Relaxed structures from a DFT study of interstitial H near the interface of Si3N4 on the polar faces of Al0.25Ga0.75N

They can include metastable forms and reference structures, such as a clean host or a free molecule. Learned potentials proposed many of the starting structures, and made any amorphous part.

A periodic cell (Al40Ga110H43N292Si100, charge +1), relaxed in HSE06:
585
Lattice="11.0371 11.4701 0 -11.9201 11.4701 0 -0.3003 -0.2072 23.7841" pbc="T T T"
H -4.177 10.322 0.017
H 7.304 10.345 0.015
N 0.017 6.637 0.499
N -1.723 12.677 0.473
N 9.755 12.677 0.471
N -0.401 18.108 0.53
N -2.306 4.415 0.672
N -2.74 15.88 0.668
N -5.808 16.494 0.726
N 0.734 3.522 0.813
N 5.261 8.085 0.85
N 2.134 8.945 0.794
N -0.914 9.69 0.823
N -7.172 11.079 0.764
N 4.308 11.093 0.766
N -4.927 13.455 0.796
N 6.55 13.461 0.797
N -8.08 14.182 0.802
N 3.391 14.194 0.827
N 0.311 15 0.832
N 5.645 16.504 0.759
N 1.681 20.378 0.844
N -1.355 21.16 0.826
N -3.182 7.378 0.911
N -6.237 8.048 0.912
N -3.611 18.851 0.914
N -4.007 10.426 1.005
N 7.476 10.438 1.004
N -10.283 11.894 0.957
N 1.196 11.904 0.953
N 2.658 17.284 0.96
N 3.093 5.825 1.21
Ga -3.172 13.971 1.238
Ga 8.299 13.973 1.243
Al 4.872 6.313 1.347
Ga 1.707 7.143 1.275
Ga -1.361 7.875 1.329
Al -2.228 10.98 1.318
Al 9.256 10.978 1.319
Ga -1.772 19.335 1.331
Al 0.394 1.672 1.355
Ga 2.539 3.992 1.396
Ga -0.54 4.876 1.388
Ga -3.651 5.578 1.437
Al 0.833 10.216 1.419
Ga -5.381 11.748 1.418
Ga 6.098 11.758 1.422
Ga -8.552 12.355 1.431
Ga 2.922 12.379 1.433
Al -0.038 13.162 1.355
Ga -6.225 14.665 1.388
Ga 5.244 14.67 1.394
Ga -0.963 16.35 1.389
Ga -4.063 17.048 1.434
Ga 1.347 18.527 1.372
Al 0.398 21.665 1.423
Ga -4.497 8.638 1.542
Ga 7.007 8.652 1.538
Ga -7.579 9.332 1.494
Ga 3.911 9.354 1.485
Ga 2.138 15.572 1.454
Al 4.321 17.745 1.452
Al 3.062 5.867 3.133
N -2.251 10.943 3.234
N 9.232 10.947 3.235
N -3.13 13.992 3.248
N 0.363 1.772 3.272
N -2.684 2.523 3.251
N -0.507 4.855 3.301
N 4.875 6.359 3.291
N 1.711 7.151 3.305
N -1.376 7.846 3.288
N 0.863 10.083 3.324
N -0.086 13.233 3.271
N -6.264 14.806 3.346
N -0.956 16.323 3.303
N -1.816 19.319 3.291
N 0.421 21.556 3.33
N 2.575 4.062 3.369
N -3.65 5.553 3.361
N -6.651 6.335 3.372
N -4.53 8.62 3.449
N 6.951 8.624 3.444
N -7.581 9.33 3.418
N 3.898 9.322 3.408
N -5.394 11.684 3.366
N 6.086 11.682 3.369
N -8.425 12.442 3.379
N 3.053 12.43 3.38
N 5.22 14.798 3.353
N 2.134 15.53 3.401
N -4.092 17.022 3.357
N 1.291 18.59 3.369
Ga -1.379 1.251 3.942
Ga -0.932 9.655 3.929
Ga -10.231 11.925 3.918
Ga 1.245 11.927 3.915
Ga -1.823 12.719 3.94
Ga -4.923 13.49 3.924
Ga 6.556 13.491 3.927
Ga -2.714 15.761 3.947
Al 2.6 17.305 3.917
Ga -1.371 21.124 3.932
Ga 0.807 3.535 3.972
Ga -2.276 4.293 3.95
Ga -0.031 6.615 3.987
Ga -3.151 7.347 3.976
Al -6.264 8.084 4.013
Al 5.22 8.088 4.006
Al 2.141 8.863 3.993
Ga -4.026 10.441 3.968
Ga 7.457 10.445 3.969
Ga -7.134 11.151 4.033
Ga 4.346 11.152 4.033
Ga -8.015 14.241 3.993
Ga 3.462 14.232 3.987
Ga 0.362 14.998 3.963
Al -5.83 16.537 3.961
Al 5.647 16.531 3.973
Ga -0.474 18.083 3.991
Ga -3.586 18.819 3.973
Al 1.698 20.33 3.997
H 2.973 5.655 5.132
N -5.822 16.521 5.849
N 2.558 17.315 5.845
N -1.384 1.229 5.893
N 0.78 3.545 5.927
N -2.221 4.304 5.899
N -5.369 5.045 5.857
N -0.026 6.564 5.937
N -3.144 7.363 5.911
N -6.286 8.132 5.891
N 5.188 8.12 5.886
N 2.161 8.845 5.896
N -9.315 8.855 5.897
N -0.943 9.653 5.88
N -4.057 10.46 5.919
N 7.421 10.457 5.919
N -10.226 11.935 5.891
N 1.253 11.933 5.887
N -1.825 12.701 5.892
N -4.938 13.436 5.896
N 6.547 13.431 5.898
N -8.032 14.225 5.935
N 3.454 14.222 5.927
N 0.332 15.017 5.916
N -2.67 15.772 5.896
N -0.474 18.031 5.939
N -3.588 18.832 5.909
N -1.386 21.124 5.881
N -7.11 11.132 5.983
N 4.367 11.125 5.982
N 2.987 5.82 6.126
Ga -2.718 2.501 6.514
Al -0.495 4.804 6.532
Ga -3.605 5.56 6.498
Ga -6.705 6.322 6.514
Ga -1.374 7.879 6.535
Ga -4.505 8.648 6.505
Ga 6.978 8.649 6.506
Al -7.584 9.365 6.523
Al 3.894 9.364 6.528
Ga -10.647 10.146 6.55
Ga 0.828 10.156 6.55
Ga -2.269 10.921 6.543
Ga 9.21 10.917 6.545
Al -5.373 11.687 6.532
Al 6.105 11.686 6.532
Ga -3.16 13.971 6.512
Ga -6.253 14.732 6.54
Ga 5.227 14.732 6.532
Ga 2.128 15.524 6.52
Al -0.937 16.274 6.522
Ga -4.043 17.029 6.496
Al 1.281 18.565 6.489
Ga -1.807 19.345 6.534
Ga 0.377 1.73 6.563
Ga 2.547 3.968 6.628
Ga 4.828 6.334 6.573
Al 1.678 7.134 6.556
Ga -8.465 12.426 6.569
Ga 3.011 12.437 6.563
Ga -0.058 13.212 6.556
N -0.484 4.79 8.427
N -3.651 5.554 8.432
N 1.716 7.104 8.423
N -4.534 8.627 8.447
N 6.941 8.626 8.448
N -7.557 9.329 8.412
N 3.921 9.325 8.416
N -5.384 11.688 8.435
N 6.094 11.686 8.434
N -0.931 16.261 8.416
N -4.097 17.022 8.431
N 1.283 18.566 8.379
N 0.413 1.699 8.532
N -2.722 2.502 8.454
N -6.652 6.315 8.472
N 4.833 6.317 8.511
N -1.374 7.91 8.475
N -10.635 10.191 8.52
N 0.845 10.192 8.52
N -2.267 10.915 8.493
N 9.209 10.914 8.494
N -8.497 12.47 8.53
N 2.981 12.471 8.523
N -0.026 13.172 8.524
N -3.165 13.973 8.452
N -6.294 14.756 8.496
N 5.189 14.754 8.488
N 2.169 15.478 8.479
N -1.818 19.38 8.473
N 2.604 3.988 8.551
Ga -2.283 4.31 9.034
Ga -0.051 6.602 9.05
Ga -3.169 7.36 9.019
Al -6.257 8.089 9.029
Ga -2.721 15.78 9.03
Ga -0.481 18.073 9.025
Ga -3.609 18.829 9.019
Ga -1.396 1.233 9.114
Al -5.373 5.033 9.051
Ga 3.018 5.814 9.119
Al 5.224 8.096 9.05
Ga -9.325 8.856 9.11
Ga 2.154 8.869 9.132
Ga -4.052 10.409 9.086
Ga 7.425 10.409 9.088
Ga -7.167 11.13 9.069
Ga 4.31 11.135 9.067
Ga -1.833 12.706 9.108
Ga -4.939 13.468 9.096
Ga 6.537 13.47 9.092
Al -8.016 14.214 9.137
Al 3.455 14.229 9.102
Ga 0.401 14.987 9.13
Al -5.809 16.498 9.073
Ga 2.579 17.285 9.089
Ga 0.826 3.505 9.168
Ga -0.921 9.695 9.194
Al -10.204 11.921 9.174
Al 1.275 11.926 9.167
Ga -1.363 21.163 9.193
N -5.351 4.998 10.944
N -3.137 7.379 10.926
N -6.268 8.082 10.915
N 5.209 8.087 10.931
N -0.461 18.11 10.947
N -3.581 18.849 10.925
N -2.285 4.311 10.956
N -0.023 6.638 10.966
N -4.049 10.409 11.048
N 7.429 10.409 11.049
N -7.213 11.043 11.007
N 4.264 11.046 11.005
N -1.853 12.764 11.05
N -8.012 14.227 11.027
N 3.46 14.234 11
N -2.725 15.782 10.952
N -5.791 16.465 10.96
N 2.522 17.311 11.035
N -1.413 1.293 11.055
N 2.964 5.84 11.056
N -9.302 8.804 11.076
N 2.178 8.808 11.091
N -10.235 11.92 11.095
N 1.244 11.921 11.088
N -4.881 13.449 11.064
N 6.595 13.449 11.062
N 0.378 14.966 11.125
N 0.813 3.491 11.153
N -0.923 9.753 11.212
N -1.366 21.223 11.21
Ga -0.517 4.862 11.544
Ga -0.952 16.334 11.526
Al -2.695 2.577 11.581
Ga -3.621 5.618 11.585
Ga -6.698 6.269 11.557
Ga 4.784 6.27 11.57
Ga -1.385 7.901 11.611
Ga -4.498 8.593 11.566
Ga 6.984 8.595 11.572
Al -7.554 9.26 11.602
Al 3.926 9.268 11.617
Ga -5.455 11.635 11.594
Ga 6.022 11.638 11.595
Al -0.089 13.178 11.645
Al -3.133 14.048 11.578
Ga -6.246 14.694 11.648
Ga 5.226 14.698 11.629
Ga -4.057 17.088 11.588
Ga -1.824 19.367 11.604
Al 0.348 1.699 11.661
Al 1.666 7.072 11.688
Ga -8.446 12.426 11.72
Ga 3.032 12.437 11.704
Al 1.226 18.54 11.674
Ga 2.604 4.052 11.796
Ga -2.349 11.027 11.756
Ga 9.129 11.024 11.759
Ga 2.162 15.527 11.78
Ga -10.539 10.112 11.868
Ga 0.94 10.12 11.874
H 0.225 1.487 13.237
H -0.206 12.974 13.223
H -8.219 12.576 13.301
H 3.263 12.59 13.287
N -2.538 2.944 13.386
N -5.823 11.496 13.427
N 5.653 11.492 13.427
N -2.977 14.414 13.384
N -0.687 5.197 13.465
N -3.405 5.765 13.498
N -6.471 6.1 13.453
N 5.009 6.101 13.465
N -1.495 7.811 13.501
N -4.505 8.273 13.452
N 6.975 8.274 13.457
N -1.124 16.667 13.452
N -3.843 17.236 13.5
N 0.945 18.624 13.546
N -1.934 19.281 13.495
N 1.385 7.155 13.557
N -7.426 8.684 13.553
N 4.053 8.686 13.564
N 2.949 4.278 13.668
N -6.347 14.607 13.744
N 5.129 14.606 13.731
N 2.507 15.747 13.656
N -9.909 9.83 13.813
N 1.57 9.831 13.818
N -2.899 11.473 13.806
N 8.577 11.472 13.809
H -0.023 4.533 13.889
Si -2.331 4.563 13.936
H -7.22 9.616 13.945
H 6.099 14.86 13.945
Si -2.767 16.034 13.931
H -0.46 16.003 13.875
Si -3.09 7.407 14.009
Si -5.995 7.61 14.04
Si 5.485 7.612 14.048
H 4.258 9.617 13.959
H -5.378 14.863 13.963
Si -3.529 18.878 14.01
Si -0.222 6.839 14.12
Si -0.661 18.308 14.113
Si -7.372 16.121 14.224
Si 4.107 16.12 14.214
H 0.449 2.647 14.312
Si 2.377 8.346 14.32
H 0.01 14.117 14.304
Si 1.936 19.814 14.312
H -2.16 10.981 14.359
H 9.316 10.98 14.361
Si -4.521 11.192 14.488
Si 6.954 11.193 14.49
Si -6.306 12.822 14.46
Si 5.168 12.822 14.456
Si -3.076 13.195 14.568
Si 8.399 13.194 14.569
N 0.553 3.388 15.014
N 0.114 14.858 15.006
Si 2.172 3.904 15.131
Si -10.581 10.605 15.109
Si 0.897 10.605 15.113
Si 1.732 15.375 15.122
N -4.654 12.857 15.155
N 6.82 12.858 15.152
N -10.391 12.276 15.38
N 1.084 12.276 15.381
N -0.806 10.652 15.533
N -1.246 22.124 15.53
N -2.279 4.314 15.603
N -2.714 15.785 15.597
N -3.021 7.852 15.715
N -8.552 14.215 15.713
N 2.928 14.215 15.706
N -3.46 19.326 15.715
N -1.379 1.838 15.768
N -5.796 7.653 15.751
N 5.685 7.655 15.759
N -4.894 10.178 15.784
N 6.584 10.181 15.79
N -7.258 11.946 15.771
N 4.217 11.946 15.771
N -1.818 13.309 15.768
N -0.392 6.788 15.87
N 4.256 16.308 15.946
N -0.832 18.259 15.865
Si -0.865 3.458 16.03
N -8.676 8.048 16.004
N 2.803 8.048 16.011
Si -1.301 14.929 16.023
N -7.221 16.308 15.955
Si -0.095 0.81 16.134
Si -0.537 12.279 16.137
Si -8.894 12.652 16.143
Si 2.582 12.654 16.143
H -2.443 5.104 16.21
H -2.876 16.576 16.205
N 1.5 16.725 16.25
N 1.941 5.253 16.259
Si -4.45 8.588 16.287
Si 7.031 8.591 16.291
Si -1.679 7.583 16.749
Si -7.111 7.931 16.743
Si 4.369 7.934 16.749
N -10.197 10.025 16.747
Si -2.117 19.054 16.746
N 1.28 10.024 16.75
Si -6.211 10.865 16.772
Si 5.266 10.87 16.777
Si -7.389 14.817 16.846
Si 4.089 14.819 16.841
H -5.509 13.528 16.92
H 5.969 13.529 16.926
Si 0.485 5.751 17.006
Si 0.046 17.222 17.003
Si 3.435 5.397 17.059
Si 2.993 16.868 17.052
Si -0.81 21.671 17.148
Si -0.37 10.199 17.151
Si -8.973 9.163 17.442
Si 2.507 9.166 17.446
N -7.24 9.578 17.375
N 4.238 9.58 17.38
N -0.415 4.216 17.471
N -0.852 15.685 17.465
N -6.233 13.83 17.578
N 5.243 13.834 17.58
H -4.671 6.049 17.691
H -5.113 17.528 17.694
N -1.182 8.914 17.79
N -9.329 12.827 17.788
N 2.145 12.832 17.787
N -1.623 20.387 17.787
N -0.146 0.316 17.859
N -2.081 6.432 17.944
N -0.588 11.784 17.861
N -2.52 17.904 17.941
N 3.605 18.177 17.949
N 4.047 6.707 17.954
N -4.401 8.77 18.002
N 7.077 8.772 18.007
N -5.073 11.591 18.026
N 6.397 11.595 18.033
N 3.495 4.009 18.067
N 3.05 15.482 18.059
H -9.893 12.092 18.187
H 1.578 12.099 18.185
N 0.6 6.748 18.441
N 0.159 18.218 18.438
H -3.158 13.612 18.489
H 8.295 13.619 18.538
Si -3.552 5.994 18.647
Si -3.991 17.468 18.645
Si -4.111 10.36 18.727
Si 7.362 10.364 18.73
Si -9.253 14.202 18.793
Si 2.228 14.207 18.792
Si -1.419 3.894 18.908
Si -1.857 15.363 18.901
N -1.831 2.213 18.982
Si -6.01 12.745 18.999
Si 5.458 12.756 19.008
N -2.271 13.681 18.977
N -3.124 4.434 19.203
Si -0.915 6.518 19.226
N -9.373 8.847 19.18
N 2.108 8.849 19.185
N -3.566 15.9 19.185
Si -1.354 17.986 19.225
Si -1.119 0.686 19.27
Si -1.557 12.157 19.274
N -2.504 10.674 19.355
N 8.972 10.675 19.352
Si -1.372 9.3 19.488
Si -1.816 20.77 19.484
Si -4.984 8.128 19.561
Si 6.499 8.127 19.567
Si 4.272 6.284 19.668
Si 3.826 17.752 19.666
N 1.292 3.033 19.818
Si 1.601 7.269 19.78
N -6.941 11.408 19.8
N 4.535 11.408 19.813
N 0.857 14.505 19.824
Si 1.158 18.737 19.782
N -0.547 4.984 19.936
N -0.992 16.451 19.931
N -8.124 13.77 19.989
N 3.371 13.77 19.974
N -6.495 16.379 20.026
N 4.979 16.381 20.026
N 2.561 5.864 20.128
N -3.989 6.864 20.095
N -6.589 7.93 20.115
N 4.892 7.927 20.123
N 2.118 17.334 20.124
N -4.425 18.332 20.099
N -1.587 7.777 20.171
N -4.841 9.755 20.166
N 6.635 9.756 20.17
N -5.53 13.954 20.215
N 5.951 13.959 20.225
N -2.027 19.248 20.168
Si -4.38 4.059 20.291
Si -4.812 15.518 20.275
N -0.028 9.889 20.443
Si -9.765 10.061 20.417
Si 1.716 10.068 20.422
N -9.785 11.787 20.353
N 1.695 11.793 20.358
N -0.472 21.361 20.436
Si 1.128 4.662 20.457
Si 0.682 16.133 20.465
Si -6.697 9.74 20.643
Si 4.78 9.744 20.649
Si -8.151 12.199 20.641
Si 3.327 12.211 20.649
Si -7.029 14.839 20.594
Si 4.448 14.843 20.609
Si 1.126 1.597 20.895
Si 0.685 13.075 20.903
N -0.492 0.936 20.997
H -0.385 10.703 20.956
N -0.932 12.407 20.997
H -0.828 22.172 20.954
Si -2.8 7.377 21.311
H 0.152 8.228 21.346
Si -3.231 18.845 21.315
H -0.295 19.695 21.344
N 0.691 7.364 21.395
N 0.252 18.836 21.396
N -8.34 9.89 21.511
N 3.136 9.889 21.522
Si -4.22 10.09 21.764
Si 7.259 10.088 21.765
N -4.142 4.324 22.032
N -3.546 11.744 22.02
N 7.93 11.743 22.02
N -4.561 15.785 22.014
N 0.778 4.832 22.182
N -1.949 6.024 22.198
N -3.287 8.739 22.178
N 8.191 8.737 22.178
N -5.95 10.148 22.249
N 0.331 16.302 22.18
N -2.376 17.501 22.211
N 5.528 10.148 22.255
H -4.353 12.297 22.326
H 7.123 12.296 22.326
N -7.85 12.404 22.319
N 3.624 12.418 22.327
N -7.413 15.117 22.256
N 4.06 15.12 22.264
Si -1.671 1.25 22.369
N 1.664 2.298 22.385
N -1.38 3.034 22.373
H -6.021 6.146 22.39
H 5.463 6.133 22.382
Si -2.108 12.725 22.372
N 1.224 13.77 22.392
N -1.809 14.504 22.378
Si -0.193 6.235 22.454
Si -0.609 17.713 22.488
Si -2.535 4.405 22.68
Si -2.953 15.874 22.677
Si -7.428 10.823 22.796
Si 4.052 10.839 22.798
Si -6.134 16.208 22.752
Si 5.313 16.226 22.787
Si 0.351 3.344 22.867
Si -8.494 13.873 22.862
Si 2.976 13.889 22.89
Si -0.072 14.823 22.892
H 5.019 8.005 23.622
H 1.911 8.781 23.559
H -1.264 9.467 23.585
H 1.449 20.158 23.608
H -1.701 20.936 23.588
H -3.538 7.341 23.686
H -6.507 7.891 23.677
H -3.96 18.812 23.689
